Relaxed crystal structures

Al5C3N (P63mc), relaxed in r2SCAN:
{"group": "P6_3mc", "cell": {"a": 3.289, "c": 21.682}, "sites": [["Al", "2a", 0, 0, 0], ["Al", "2a", 0, 0, 0.1883], ["Al", "2b", "1/3", "2/3", 0.0846], ["Al", "2b", "1/3", "2/3", 0.3028], ["Al", "2b", "1/3", "2/3", 0.8946], ["C", "2a", 0, 0, 0.0985], ["C", "2a", 0, 0, 0.3455], ["C", "2b", "1/3", "2/3", 0.9817], ["N", "2b", "1/3", "2/3", 0.218]]}

Ca5Ti2N6 (C2/c), relaxed in r2SCAN:
{"group": "C2/c", "cell": {"a": 10.241, "b": 6.499, "c": 12.826, "beta": 103.5}, "sites": [["Ca", "4e", 0, 0.158, 0.25], ["Ca", "8f", 0.0282, 0.2439, 0.0069], ["Ca", "8f", 0.1564, 0.3526, 0.7258], ["Ti", "8f", 0.2254, 0.41, 0.4313], ["N", "8f", 0.0499, 0.4908, 0.8761], ["N", "8f", 0.1427, 0.0009, 0.6425], ["N", "8f", 0.2102, 0.1151, 0.4144]]}

Ba4TiN4 (P-1), relaxed in r2SCAN:
{"group": "P-1", "cell": {"a": 6.717, "b": 6.792, "c": 9.646, "alpha": 72.17, "beta": 79.41, "gamma": 66}, "sites": [["Ba", "2i", 0.2304, 0.4235, 0.3459], ["Ba", "2i", 0.2087, 0.9755, 0.1204], ["Ba", "2i", 0.2528, 0.7697, 0.5396], ["Ba", "2i", 0.2885, 0.495, 0.9383], ["Ti", "2i", 0.2687, 0.1621, 0.7438], ["N", "2i", 0.0409, 0.3195, 0.8734], ["N", "2i", 0.0994, 0.186, 0.5888], ["N", "2i", 0.4649, 0.3255, 0.6821], ["N", "2i", 0.4245, 0.8614, 0.8628]]}
